Relaxed structures from a DFT study of an adlayer of N(CH3)2 on Si-terminated IrSi(011) (axes b < a < c)

They can include metastable forms and reference structures, such as a clean host or a free molecule. Learned potentials proposed many of the starting structures, and made any amorphous part.

A slab (C4H12Ir48N2Si48), relaxed in rev-vdW-DF2 with the first 48 atoms held:
114
Lattice="13.176 0 0 -5.5698 11.9409 0 0 0 25" pbc="T T F"
Si 6.923 2.416 6
Si -0.296 2.818 6
Si 2.237 5.401 6
Si 8.194 5.803 6
Si -2.449 8.386 6
Si 3.507 8.788 6
Si 6.04 11.371 6
Si -1.179 11.774 6
Ir 0.398 0.6 6.788
Ir 4.62 2.107 6.788
Ir 8.888 3.585 6.788
Ir -0.066 5.092 6.788
Ir 4.201 6.571 6.788
Ir 8.423 8.078 6.788
Ir -0.485 9.556 6.788
Ir 3.737 11.063 6.788
Ir 6.696 0.194 7.05
Ir 10.963 1.672 7.05
Ir 2.009 3.179 7.05
Ir 6.277 4.657 7.05
Ir -2.677 6.164 7.05
Ir 1.59 7.643 7.05
Ir 5.812 9.15 7.05
Ir -3.096 10.628 7.05
Si 2.703 0.961 7.837
Si 8.66 1.364 7.837
Si 11.193 3.947 7.837
Si 3.973 4.349 7.837
Si 6.506 6.932 7.837
Si -0.713 7.334 7.837
Si 1.82 9.917 7.837
Si 7.777 10.319 7.837
Si 12.434 0.724 8.916
Si 5.215 1.126 8.916
Si 7.747 3.709 8.916
Si 0.528 4.111 8.916
Si 3.061 6.694 8.916
Si 9.018 7.096 8.916
Si -1.625 9.68 8.916
Si 4.331 10.082 8.916
Ir 10.131 0.415 9.704
Ir 1.222 1.894 9.704
Ir 5.444 3.401 9.704
Ir 9.712 4.879 9.704
Ir 0.758 6.386 9.704
Ir 5.025 7.864 9.704
Ir -3.929 9.371 9.704
Ir 0.339 10.849 9.704
Ir 7.523 1.504 9.91
Ir -1.372 2.975 9.91
Ir 2.83 4.484 9.888
Ir 7.112 5.953 9.904
Ir -1.85 7.475 9.91
Ir 2.431 8.945 9.91
Ir 6.633 10.455 9.888
Ir -2.261 11.923 9.904
Si 3.51 2.266 10.722
Si 9.508 2.65 10.737
Si -1.174 5.255 10.734
Si 4.816 5.638 10.732
Si 7.313 8.236 10.722
Si 0.135 8.621 10.737
Si 2.629 11.225 10.734
Si -4.556 11.608 10.732
Si 0.137 2.103 11.923
Si 6.136 2.493 11.888
Si 8.587 5.12 11.878
Si 1.45 5.473 11.873
Si 3.94 8.073 11.923
Si -3.237 8.463 11.888
Si -0.786 11.091 11.878
Si 5.253 11.444 11.873
Ir 2.166 3.256 12.526
Ir 5.969 9.226 12.526
Ir 6.848 0.278 12.574
Ir 10.979 1.842 12.581
Ir 6.274 4.841 12.561
Ir -2.525 6.248 12.574
Ir 1.606 7.812 12.581
Ir -3.099 10.812 12.561
Ir 4.178 1.329 12.769
Ir 8.374 2.878 12.796
Ir -0.486 4.315 12.789
Ir 3.679 5.854 12.761
Ir 7.981 7.299 12.769
Ir -0.999 8.849 12.796
Ir 3.317 10.286 12.789
Ir 7.482 11.825 12.761
Si 9.101 0.631 13.408
Si 4.396 3.617 13.39
Si 10.354 4.037 13.399
Si -0.272 6.601 13.408
Si 8.199 9.587 13.39
Si 0.982 10.008 13.399
Si 1.865 1.049 13.648
Si 5.668 7.02 13.648
N 1.773 1.193 15.376
H 2.089 3.275 15.378
N 5.576 7.163 15.376
H 5.893 9.246 15.378
H 5.303 5.102 15.72
H -4.069 11.072 15.72
C 1.795 2.471 16.067
C 5.598 8.441 16.067
C 1.432 0.087 16.256
C 5.234 6.058 16.256
H 0.792 2.722 16.465
H 4.596 8.693 16.465
H 0.406 0.194 16.66
H 4.209 6.165 16.66
H 2.503 2.441 16.916
H 6.306 8.412 16.916
H 2.133 0.052 17.109
H 5.935 6.023 17.109

A slab (C6H18Ir48N3Si48), relaxed in rev-vdW-DF2 with the first 48 atoms held:
123
Lattice="13.176 0 0 -5.5698 11.9409 0 0 0 25" pbc="T T F"
Si 6.923 2.416 6
Si -0.296 2.818 6
Si 2.237 5.401 6
Si 8.194 5.803 6
Si -2.449 8.386 6
Si 3.507 8.788 6
Si 6.04 11.371 6
Si -1.179 11.774 6
Ir 0.398 0.6 6.788
Ir 4.62 2.107 6.788
Ir 8.888 3.585 6.788
Ir -0.066 5.092 6.788
Ir 4.201 6.571 6.788
Ir 8.423 8.078 6.788
Ir -0.485 9.556 6.788
Ir 3.737 11.063 6.788
Ir 6.696 0.194 7.05
Ir 10.963 1.672 7.05
Ir 2.009 3.179 7.05
Ir 6.277 4.657 7.05
Ir -2.677 6.164 7.05
Ir 1.59 7.643 7.05
Ir 5.812 9.15 7.05
Ir -3.096 10.628 7.05
Si 2.703 0.961 7.837
Si 8.66 1.364 7.837
Si 11.193 3.947 7.837
Si 3.973 4.349 7.837
Si 6.506 6.932 7.837
Si -0.713 7.334 7.837
Si 1.82 9.917 7.837
Si 7.777 10.319 7.837
Si 12.434 0.724 8.916
Si 5.215 1.126 8.916
Si 7.747 3.709 8.916
Si 0.528 4.111 8.916
Si 3.061 6.694 8.916
Si 9.018 7.096 8.916
Si -1.625 9.68 8.916
Si 4.331 10.082 8.916
Ir 10.131 0.415 9.704
Ir 1.222 1.894 9.704
Ir 5.444 3.401 9.704
Ir 9.712 4.879 9.704
Ir 0.758 6.386 9.704
Ir 5.025 7.864 9.704
Ir -3.929 9.371 9.704
Ir 0.339 10.849 9.704
Ir 7.509 1.497 9.895
Ir -1.374 2.966 9.885
Ir 2.828 4.486 9.903
Ir 7.121 5.96 9.889
Ir -1.85 7.475 9.893
Ir 2.423 8.941 9.907
Ir 6.64 10.463 9.912
Ir -2.261 11.926 9.908
Si 3.508 2.276 10.729
Si 9.509 2.642 10.698
Si -1.179 5.249 10.715
Si 4.818 5.632 10.707
Si 7.316 8.24 10.731
Si 0.125 8.617 10.748
Si 2.634 11.231 10.734
Si -4.552 11.604 10.741
Si 0.098 2.126 11.877
Si 6.09 2.492 11.911
Si 8.63 5.087 11.919
Si 1.429 5.459 11.889
Si 3.897 8.092 11.888
Si -3.227 8.477 11.877
Si -0.773 11.091 11.887
Si 5.216 11.461 11.929
Ir 10.953 1.848 12.503
Ir 6.298 4.829 12.483
Ir -2.529 6.262 12.504
Ir 6.868 0.274 12.557
Ir 2.149 3.251 12.554
Ir 1.593 7.789 12.583
Ir 5.958 9.222 12.569
Ir -3.083 10.806 12.601
Ir 8.361 2.844 12.704
Ir 4.186 1.343 12.76
Ir -0.545 4.296 12.768
Ir 3.679 5.809 12.755
Ir 8.006 7.302 12.784
Ir -0.994 8.857 12.819
Ir 3.314 10.278 12.756
Ir 7.477 11.828 12.793
Si 1.85 1.06 13.426
Si -0.312 6.582 13.393
Si 5.665 6.984 13.374
Si 8.209 9.584 13.398
Si 0.998 10.01 13.399
Si 9.093 0.662 13.637
Si 4.394 3.616 13.637
Si 10.323 3.973 13.631
H 11.201 1.429 15.346
H 4.995 1.465 15.333
N 4.691 3.549 15.345
H 8.043 3.796 15.268
N 10.101 4.241 15.329
N 9.26 0.614 15.367
H -1.058 4.733 15.677
H 4.46 5.62 15.651
H 1.772 11.76 15.711
C 10.519 0.906 16.032
C 4.941 2.303 16.047
C 8.804 4.158 15.977
C -2.017 4.692 16.213
C 4.651 4.702 16.225
C 2.715 11.935 16.246
H 8.484 5.153 16.346
H 5.446 11.915 16.369
H 5.904 2.35 16.593
H -2.235 5.697 16.623
H 3.08 10.969 16.646
H 4.142 2.089 16.783
H 8.838 3.468 16.842
H 5.607 4.818 16.771
H 10.348 1.54 16.922
H 3.842 4.598 16.972
H 8.073 0.658 17.105
H 11.276 3.994 17.064

A slab (C6H18Ir48N3Si48), relaxed in rev-vdW-DF2 with the first 48 atoms held:
123
Lattice="13.176 0 0 -5.5698 11.9409 0 0 0 25" pbc="T T F"
Si 6.923 2.416 6
Si -0.296 2.818 6
Si 2.237 5.401 6
Si 8.194 5.803 6
Si -2.449 8.386 6
Si 3.507 8.788 6
Si 6.04 11.371 6
Si -1.179 11.774 6
Ir 0.398 0.6 6.788
Ir 4.62 2.107 6.788
Ir 8.888 3.585 6.788
Ir -0.066 5.092 6.788
Ir 4.201 6.571 6.788
Ir 8.423 8.078 6.788
Ir -0.485 9.556 6.788
Ir 3.737 11.063 6.788
Ir 6.696 0.194 7.05
Ir 10.963 1.672 7.05
Ir 2.009 3.179 7.05
Ir 6.277 4.657 7.05
Ir -2.677 6.164 7.05
Ir 1.59 7.643 7.05
Ir 5.812 9.15 7.05
Ir -3.096 10.628 7.05
Si 2.703 0.961 7.837
Si 8.66 1.364 7.837
Si 11.193 3.947 7.837
Si 3.973 4.349 7.837
Si 6.506 6.932 7.837
Si -0.713 7.334 7.837
Si 1.82 9.917 7.837
Si 7.777 10.319 7.837
Si 12.434 0.724 8.916
Si 5.215 1.126 8.916
Si 7.747 3.709 8.916
Si 0.528 4.111 8.916
Si 3.061 6.694 8.916
Si 9.018 7.096 8.916
Si -1.625 9.68 8.916
Si 4.331 10.082 8.916
Ir 10.131 0.415 9.704
Ir 1.222 1.894 9.704
Ir 5.444 3.401 9.704
Ir 9.712 4.879 9.704
Ir 0.758 6.386 9.704
Ir 5.025 7.864 9.704
Ir -3.929 9.371 9.704
Ir 0.339 10.849 9.704
Ir 7.509 1.497 9.895
Ir -1.374 2.966 9.885
Ir 2.828 4.486 9.903
Ir 7.122 5.961 9.889
Ir -1.85 7.475 9.893
Ir 2.423 8.941 9.907
Ir 6.64 10.463 9.913
Ir -2.261 11.926 9.908
Si 3.508 2.275 10.729
Si 9.509 2.642 10.698
Si -1.18 5.249 10.715
Si 4.818 5.632 10.706
Si 7.316 8.241 10.731
Si 0.125 8.618 10.748
Si 2.634 11.231 10.734
Si -4.552 11.604 10.742
Si 0.098 2.126 11.877
Si 6.09 2.492 11.911
Si 8.63 5.088 11.919
Si 1.428 5.459 11.889
Si 3.898 8.092 11.887
Si -3.228 8.477 11.877
Si -0.773 11.091 11.887
Si 5.216 11.461 11.929
Ir 10.953 1.848 12.504
Ir 6.298 4.829 12.482
Ir -2.529 6.262 12.504
Ir 6.868 0.274 12.557
Ir 2.149 3.251 12.553
Ir 1.593 7.789 12.583
Ir 5.958 9.222 12.57
Ir -3.082 10.806 12.601
Ir 8.361 2.844 12.704
Ir 4.186 1.343 12.761
Ir -0.546 4.296 12.768
Ir 3.679 5.81 12.753
Ir 8.006 7.302 12.785
Ir -0.994 8.857 12.819
Ir 3.314 10.278 12.756
Ir 7.477 11.828 12.793
Si 1.85 1.06 13.426
Si -0.312 6.582 13.393
Si 5.664 6.984 13.375
Si 8.209 9.584 13.398
Si 0.998 10.01 13.399
Si 9.093 0.662 13.638
Si 4.391 3.616 13.635
Si 10.323 3.974 13.631
H 11.202 1.428 15.347
H 5.076 1.487 15.33
N 4.692 3.557 15.343
H 8.042 3.789 15.267
N 10.098 4.242 15.329
N 9.261 0.614 15.367
H 4.391 5.619 15.644
H -1.063 4.743 15.679
H 1.773 11.758 15.711
C 10.519 0.906 16.032
C 4.981 2.32 16.045
C 8.801 4.155 15.976
C -2.023 4.698 16.214
C 4.608 4.709 16.221
C 2.716 11.933 16.246
H 8.477 5.149 16.343
H 5.446 11.915 16.369
H 5.934 2.403 16.602
H -2.246 5.702 16.624
H 3.082 10.967 16.645
H 4.183 2.072 16.771
H 8.837 3.466 16.842
H 5.556 4.856 16.775
H 10.349 1.541 16.922
H 3.797 4.58 16.962
H 8.074 0.655 17.106
H 11.273 4.001 17.066

A slab (C6H18Ir48N3Si48), relaxed in rev-vdW-DF2 with the first 48 atoms held:
123
Lattice="13.176 0 0 -5.5698 11.9409 0 0 0 25" pbc="T T F"
Si 6.923 2.416 6
Si -0.296 2.818 6
Si 2.237 5.401 6
Si 8.194 5.803 6
Si -2.449 8.386 6
Si 3.507 8.788 6
Si 6.04 11.371 6
Si -1.179 11.774 6
Ir 0.398 0.6 6.788
Ir 4.62 2.107 6.788
Ir 8.888 3.585 6.788
Ir -0.066 5.092 6.788
Ir 4.201 6.571 6.788
Ir 8.423 8.078 6.788
Ir -0.485 9.556 6.788
Ir 3.737 11.063 6.788
Ir 6.696 0.194 7.05
Ir 10.963 1.672 7.05
Ir 2.009 3.179 7.05
Ir 6.277 4.657 7.05
Ir -2.677 6.164 7.05
Ir 1.59 7.643 7.05
Ir 5.812 9.15 7.05
Ir -3.096 10.628 7.05
Si 2.703 0.961 7.837
Si 8.66 1.364 7.837
Si 11.193 3.947 7.837
Si 3.973 4.349 7.837
Si 6.506 6.932 7.837
Si -0.713 7.334 7.837
Si 1.82 9.917 7.837
Si 7.777 10.319 7.837
Si 12.434 0.724 8.916
Si 5.215 1.126 8.916
Si 7.747 3.709 8.916
Si 0.528 4.111 8.916
Si 3.061 6.694 8.916
Si 9.018 7.096 8.916
Si -1.625 9.68 8.916
Si 4.331 10.082 8.916
Ir 10.131 0.415 9.704
Ir 1.222 1.894 9.704
Ir 5.444 3.401 9.704
Ir 9.712 4.879 9.704
Ir 0.758 6.386 9.704
Ir 5.025 7.864 9.704
Ir -3.929 9.371 9.704
Ir 0.339 10.849 9.704
Ir 7.516 1.502 9.903
Ir -1.371 2.968 9.902
Ir 2.827 4.486 9.884
Ir 7.119 5.962 9.89
Ir -1.85 7.478 9.894
Ir 2.427 8.947 9.913
Ir 6.637 10.454 9.909
Ir -2.261 11.918 9.9
Si 3.503 2.271 10.71
Si 9.512 2.652 10.714
Si -1.18 5.254 10.71
Si 4.812 5.632 10.709
Si 7.316 8.236 10.741
Si 0.132 8.616 10.743
Si 2.63 11.226 10.739
Si -4.549 11.607 10.741
Si 0.132 2.099 11.922
Si 6.085 2.495 11.922
Si 8.632 5.101 11.915
Si 1.437 5.463 11.878
Si 3.905 8.096 11.894
Si -3.233 8.483 11.882
Si -0.785 11.083 11.878
Si 5.255 11.437 11.886
Ir 10.963 1.846 12.538
Ir 2.161 3.251 12.501
Ir 6.299 4.829 12.482
Ir -2.519 6.265 12.51
Ir 6.841 0.275 12.566
Ir 1.603 7.792 12.588
Ir 5.958 9.213 12.59
Ir -3.093 10.823 12.587
Ir 4.164 1.332 12.732
Ir 8.361 2.87 12.729
Ir -0.533 4.291 12.751
Ir 3.68 5.806 12.764
Ir 8.013 7.308 12.799
Ir -0.994 8.849 12.809
Ir 3.315 10.294 12.802
Ir 7.477 11.824 12.761
Si 9.1 0.651 13.402
Si -0.3 6.577 13.393
Si 5.665 6.974 13.379
Si 8.214 9.6 13.409
Si 0.983 10.004 13.398
Si 1.871 1.069 13.646
Si 4.366 3.593 13.631
Si 10.342 4.009 13.633
H 5.17 1.47 15.298
H 1.661 3.329 15.317
H 8.18 3.449 15.312
N 4.704 3.525 15.332
N 10.145 4.203 15.345
N 1.736 1.227 15.372
H -1.106 4.987 15.675
H 4.326 5.572 15.652
H -3.733 11.099 15.75
C 5.102 2.305 16.013
C 1.45 2.5 16.009
C 8.902 3.885 16.023
C 4.634 4.676 16.212
C -2.03 4.769 16.228
C 1.573 0.092 16.265
H 0.384 2.565 16.308
H 6.091 2.431 16.494
H 8.442 4.796 16.454
H 0.534 0.011 16.638
H 5.612 4.876 16.69
H -2.391 5.705 16.695
H 4.375 2.031 16.802
H 9.071 3.163 16.845
H 2.065 2.625 16.921
H -1.779 4.058 17.038
H 3.891 4.509 17.015
H 2.241 0.201 17.139

A slab (C6H18Ir48N3Si48), relaxed in rev-vdW-DF2 with the first 48 atoms held:
123
Lattice="13.176 0 0 -5.5698 11.9409 0 0 0 25" pbc="T T F"
Si 6.923 2.416 6
Si -0.296 2.818 6
Si 2.237 5.401 6
Si 8.194 5.803 6
Si -2.449 8.386 6
Si 3.507 8.788 6
Si 6.04 11.371 6
Si -1.179 11.774 6
Ir 0.398 0.6 6.788
Ir 4.62 2.107 6.788
Ir 8.888 3.585 6.788
Ir -0.066 5.092 6.788
Ir 4.201 6.571 6.788
Ir 8.423 8.078 6.788
Ir -0.485 9.556 6.788
Ir 3.737 11.063 6.788
Ir 6.696 0.194 7.05
Ir 10.963 1.672 7.05
Ir 2.009 3.179 7.05
Ir 6.277 4.657 7.05
Ir -2.677 6.164 7.05
Ir 1.59 7.643 7.05
Ir 5.812 9.15 7.05
Ir -3.096 10.628 7.05
Si 2.703 0.961 7.837
Si 8.66 1.364 7.837
Si 11.193 3.947 7.837
Si 3.973 4.349 7.837
Si 6.506 6.932 7.837
Si -0.713 7.334 7.837
Si 1.82 9.917 7.837
Si 7.777 10.319 7.837
Si 12.434 0.724 8.916
Si 5.215 1.126 8.916
Si 7.747 3.709 8.916
Si 0.528 4.111 8.916
Si 3.061 6.694 8.916
Si 9.018 7.096 8.916
Si -1.625 9.68 8.916
Si 4.331 10.082 8.916
Ir 10.131 0.415 9.704
Ir 1.222 1.894 9.704
Ir 5.444 3.401 9.704
Ir 9.712 4.879 9.704
Ir 0.758 6.386 9.704
Ir 5.025 7.864 9.704
Ir -3.929 9.371 9.704
Ir 0.339 10.849 9.704
Ir 7.51 1.495 9.898
Ir -1.372 2.963 9.882
Ir 2.834 4.492 9.894
Ir 7.117 5.958 9.908
Ir -1.849 7.475 9.892
Ir 2.422 8.939 9.908
Ir 6.633 10.458 9.902
Ir -2.259 11.923 9.906
Si 3.504 2.27 10.715
Si 9.51 2.643 10.703
Si -1.175 5.245 10.706
Si 4.816 5.633 10.731
Si 7.319 8.24 10.724
Si 0.128 8.615 10.75
Si 2.632 11.228 10.738
Si -4.552 11.607 10.727
Si 0.125 2.087 11.911
Si 6.121 2.464 11.879
Si 8.62 5.079 11.927
Si 1.435 5.469 11.884
Si 3.891 8.093 11.883
Si -3.227 8.473 11.877
Si -0.775 11.084 11.885
Si 5.207 11.453 11.925
Ir 10.96 1.843 12.495
Ir 2.146 3.253 12.517
Ir -2.526 6.25 12.488
Ir 6.868 0.266 12.565
Ir 6.284 4.806 12.555
Ir 1.586 7.791 12.606
Ir 5.96 9.216 12.556
Ir -3.097 10.816 12.568
Ir 8.372 2.84 12.719
Ir 7.467 11.81 12.744
Ir 4.163 1.32 12.757
Ir -0.536 4.28 12.751
Ir 3.682 5.848 12.795
Ir 8.007 7.295 12.774
Ir -1 8.853 12.815
Ir 3.311 10.273 12.761
Si 4.386 3.595 13.387
Si -0.317 6.568 13.389
Si 5.668 7.004 13.384
Si 8.21 9.59 13.392
Si 0.991 10.009 13.41
Si 9.102 0.657 13.636
Si 1.847 1.046 13.646
Si 10.344 3.968 13.627
H 11.266 1.317 15.314
H 8.105 3.741 15.316
N 10.157 4.216 15.333
N 9.287 0.603 15.363
N 1.751 1.19 15.375
H 1.933 3.288 15.363
H -1.003 4.735 15.644
H -3.971 11.057 15.717
H 1.756 11.868 15.725
C 10.564 0.837 16.013
C 8.875 4.114 16.008
C 1.736 2.467 16.067
C -1.95 4.672 16.2
C 1.519 0.065 16.265
C 8.281 0.052 16.254
H 8.548 5.104 16.384
H 5.446 11.825 16.356
H 0.747 2.65 16.534
H -2.174 5.667 16.63
H 0.517 0.12 16.733
H 3.02 11.012 16.664
H 10.437 1.489 16.897
H 2.498 2.488 16.869
H 8.938 3.424 16.87
H -1.804 3.964 17.039
H 2.272 0.057 17.074
H 8.113 0.738 17.105

A slab (C8H24Ir48N4Si48), relaxed in rev-vdW-DF2 with the first 48 atoms held:
132
Lattice="13.176 0 0 -5.5698 11.9409 0 0 0 25" pbc="T T F"
Si 6.923 2.416 6
Si -0.296 2.818 6
Si 2.237 5.401 6
Si 8.194 5.803 6
Si -2.449 8.386 6
Si 3.507 8.788 6
Si 6.04 11.371 6
Si -1.179 11.774 6
Ir 0.398 0.6 6.788
Ir 4.62 2.107 6.788
Ir 8.888 3.585 6.788
Ir -0.066 5.092 6.788
Ir 4.201 6.571 6.788
Ir 8.423 8.078 6.788
Ir -0.485 9.556 6.788
Ir 3.737 11.063 6.788
Ir 6.696 0.194 7.05
Ir 10.963 1.672 7.05
Ir 2.009 3.179 7.05
Ir 6.277 4.657 7.05
Ir -2.677 6.164 7.05
Ir 1.59 7.643 7.05
Ir 5.812 9.15 7.05
Ir -3.096 10.628 7.05
Si 2.703 0.961 7.837
Si 8.66 1.364 7.837
Si 11.193 3.947 7.837
Si 3.973 4.349 7.837
Si 6.506 6.932 7.837
Si -0.713 7.334 7.837
Si 1.82 9.917 7.837
Si 7.777 10.319 7.837
Si 12.434 0.724 8.916
Si 5.215 1.126 8.916
Si 7.747 3.709 8.916
Si 0.528 4.111 8.916
Si 3.061 6.694 8.916
Si 9.018 7.096 8.916
Si -1.625 9.68 8.916
Si 4.331 10.082 8.916
Ir 10.131 0.415 9.704
Ir 1.222 1.894 9.704
Ir 5.444 3.401 9.704
Ir 9.712 4.879 9.704
Ir 0.758 6.386 9.704
Ir 5.025 7.864 9.704
Ir -3.929 9.371 9.704
Ir 0.339 10.849 9.704
Ir 7.507 1.498 9.896
Ir -1.371 2.964 9.882
Ir 2.826 4.486 9.885
Ir 7.12 5.959 9.889
Ir -1.851 7.475 9.892
Ir 2.423 8.94 9.907
Ir 6.634 10.456 9.905
Ir -2.261 11.918 9.9
Si 3.501 2.271 10.706
Si 9.51 2.642 10.691
Si -1.179 5.246 10.706
Si 4.812 5.63 10.705
Si 7.316 8.236 10.731
Si 0.127 8.615 10.744
Si 2.631 11.23 10.731
Si -4.552 11.606 10.731
Si 0.122 2.088 11.916
Si 6.08 2.479 11.918
Si 8.624 5.083 11.919
Si 1.425 5.448 11.882
Si 3.891 8.077 11.89
Si -3.233 8.475 11.881
Si -0.783 11.076 11.882
Si 5.205 11.446 11.927
Ir 10.952 1.84 12.489
Ir 2.149 3.236 12.501
Ir 6.293 4.814 12.472
Ir -2.53 6.254 12.495
Ir 6.859 0.264 12.55
Ir 1.587 7.775 12.584
Ir 5.95 9.203 12.565
Ir -3.101 10.817 12.575
Ir 4.158 1.322 12.724
Ir 8.357 2.836 12.696
Ir 7.459 11.81 12.744
Ir -0.547 4.276 12.753
Ir 3.673 5.791 12.758
Ir 8.006 7.298 12.787
Ir -0.999 8.847 12.811
Ir 3.304 10.265 12.751
Si -0.316 6.563 13.389
Si 5.658 6.965 13.369
Si 8.203 9.591 13.393
Si 0.989 10.001 13.395
Si 9.092 0.654 13.626
Si 1.856 1.054 13.641
Si 4.359 3.58 13.627
Si 10.324 3.965 13.619
H 11.225 1.406 15.306
H 5.178 1.466 15.29
H 1.597 3.291 15.337
N 4.699 3.515 15.329
H 8.06 3.752 15.266
N 10.111 4.225 15.322
N 9.281 0.6 15.355
N 1.735 1.192 15.371
H 4.3 5.558 15.649
H -1.06 4.765 15.661
H -3.671 11.063 15.719
H 1.801 11.735 15.72
C 10.553 0.879 16
C 5.128 2.304 16.003
C 1.45 2.451 16.034
C 8.818 4.124 15.974
C -2.016 4.699 16.202
C 4.628 4.668 16.206
C 2.753 11.906 16.242
C 1.638 0.045 16.256
H 8.485 5.114 16.346
H 5.483 11.881 16.316
H 6.133 2.438 16.45
H 0.403 2.482 16.397
H -2.256 5.698 16.616
H 3.127 10.936 16.622
H 5.612 4.883 16.667
H -4.952 11.877 16.675
H 4.43 2.03 16.818
H 8.863 3.432 16.838
H 10.403 1.504 16.9
H 2.113 2.591 16.909
H 3.901 4.493 17.022
H 2.34 0.158 17.102
H 8.124 0.616 17.114
H 11.299 4.002 17.052

A slab (C8H24Ir48N4Si48), relaxed in rev-vdW-DF2 with the first 48 atoms held:
132
Lattice="13.176 0 0 -5.5698 11.9409 0 0 0 25" pbc="T T F"
Si 6.923 2.416 6
Si -0.296 2.818 6
Si 2.237 5.401 6
Si 8.194 5.803 6
Si -2.449 8.386 6
Si 3.507 8.788 6
Si 6.04 11.371 6
Si -1.179 11.774 6
Ir 0.398 0.6 6.788
Ir 4.62 2.107 6.788
Ir 8.888 3.585 6.788
Ir -0.066 5.092 6.788
Ir 4.201 6.571 6.788
Ir 8.423 8.078 6.788
Ir -0.485 9.556 6.788
Ir 3.737 11.063 6.788
Ir 6.696 0.194 7.05
Ir 10.963 1.672 7.05
Ir 2.009 3.179 7.05
Ir 6.277 4.657 7.05
Ir -2.677 6.164 7.05
Ir 1.59 7.643 7.05
Ir 5.812 9.15 7.05
Ir -3.096 10.628 7.05
Si 2.703 0.961 7.837
Si 8.66 1.364 7.837
Si 11.193 3.947 7.837
Si 3.973 4.349 7.837
Si 6.506 6.932 7.837
Si -0.713 7.334 7.837
Si 1.82 9.917 7.837
Si 7.777 10.319 7.837
Si 12.434 0.724 8.916
Si 5.215 1.126 8.916
Si 7.747 3.709 8.916
Si 0.528 4.111 8.916
Si 3.061 6.694 8.916
Si 9.018 7.096 8.916
Si -1.625 9.68 8.916
Si 4.331 10.082 8.916
Ir 10.131 0.415 9.704
Ir 1.222 1.894 9.704
Ir 5.444 3.401 9.704
Ir 9.712 4.879 9.704
Ir 0.758 6.386 9.704
Ir 5.025 7.864 9.704
Ir -3.929 9.371 9.704
Ir 0.339 10.849 9.704
Ir 7.508 1.496 9.897
Ir -1.373 2.963 9.884
Ir 2.827 4.484 9.903
Ir 7.118 5.952 9.881
Ir -1.853 7.478 9.89
Ir 2.424 8.941 9.906
Ir 6.632 10.458 9.906
Ir -2.259 11.924 9.89
Si 3.505 2.271 10.723
Si 9.508 2.641 10.694
Si -1.179 5.249 10.707
Si 4.813 5.632 10.703
Si 7.319 8.241 10.723
Si 0.123 8.617 10.737
Si 2.63 11.231 10.732
Si -4.552 11.597 10.717
Si 0.085 2.107 11.88
Si 6.08 2.476 11.912
Si 8.617 5.072 11.918
Si 1.425 5.444 11.889
Si 3.896 8.084 11.89
Si -3.282 8.48 11.919
Si -0.778 11.079 11.881
Si 5.206 11.442 11.923
Ir 10.945 1.834 12.492
Ir 2.136 3.23 12.546
Ir 6.282 4.812 12.472
Ir -2.538 6.251 12.484
Ir 5.972 9.206 12.544
Ir -3.094 10.8 12.537
Ir 6.858 0.26 12.562
Ir 1.584 7.778 12.568
Ir 8.352 2.829 12.698
Ir 7.996 7.28 12.742
Ir 3.306 10.265 12.75
Ir 7.466 11.786 12.747
Ir 4.175 1.331 12.754
Ir -0.555 4.284 12.759
Ir 3.672 5.802 12.752
Ir -1.013 8.841 12.8
Si 1.83 1.022 13.409
Si -0.323 6.572 13.378
Si 5.668 6.977 13.364
Si 0.981 9.992 13.397
Si 9.091 0.648 13.634
Si 4.381 3.6 13.628
Si 10.315 3.964 13.622
Si 8.198 9.579 13.636
H 11.219 1.405 15.322
H 4.976 1.453 15.331
N 4.675 3.537 15.339
H 8.038 3.754 15.261
N 10.088 4.233 15.322
N 9.275 0.599 15.362
N 8.336 9.567 15.37
H -3.025 10.633 15.383
H 4.456 5.609 15.636
H -1.079 4.753 15.675
H 6.525 8.54 15.688
H 1.788 11.749 15.721
C 10.543 0.882 16.014
C 4.913 2.291 16.044
C 8.791 4.142 15.966
C -3.675 10.076 16.073
C -2.041 4.712 16.204
C 4.634 4.691 16.215
C 7.421 8.853 16.241
C 2.737 11.92 16.248
H 8.452 5.139 16.315
H 5.472 11.886 16.338
H -3.078 9.248 16.504
H 5.867 2.336 16.604
H -2.272 5.722 16.595
H 3.102 10.951 16.641
H 7.897 7.955 16.683
H 4.103 2.078 16.769
H 8.832 3.469 16.844
H 5.584 4.801 16.773
H 10.386 1.512 16.909
H -3.98 10.744 16.901
H 3.815 4.597 16.953
H 8.105 0.639 17.112
H 11.253 4.031 17.069
H 7.098 9.507 17.073
